Relaxed structures: F-43m ZnTe(110) on P3121 Te(10-10)

1 cell of ZnTe(110) on 1 of Te(10-10), with [1-10] along [1-210]; the film is strained by +3.8% and −2.2% in the plane and +0.2% along its normal. The learned potential PET-MAD placed the film on the substrate, for up to three pairs of terminations. DFT then relaxed up to 6 Å on each side of the interface, with the rest of the substrate held and the rest of the film rigid, and the same atoms of each slab alone.

The strained slab of F-43m ZnTe(110) alone (9 Te and 9 Zn atoms), relaxed in r2SCAN+rVV10:
18
Lattice="4.4666 0 0 0 5.9503 0 0 0 30.72" pbc="T T F"
Te 1.663 0.836 6.572
Zn 3.897 5.636 7.272
Zn 1.665 2.181 8.833
Te 3.897 3.643 8.926
Te 1.667 0.69 11.039
Zn 3.901 5.181 11.076
Zn 1.667 2.194 13.205
Te 3.9 3.647 13.205
Te 1.667 0.672 15.36
Zn 3.9 5.169 15.36
Zn 1.667 2.194 17.515
Te 3.9 3.647 17.515
Zn 3.9 5.181 19.644
Te 1.666 0.688 19.683
Te 3.898 3.645 21.795
Zn 1.666 2.184 21.887
Zn 3.894 5.638 23.451
Te 1.662 0.842 24.148
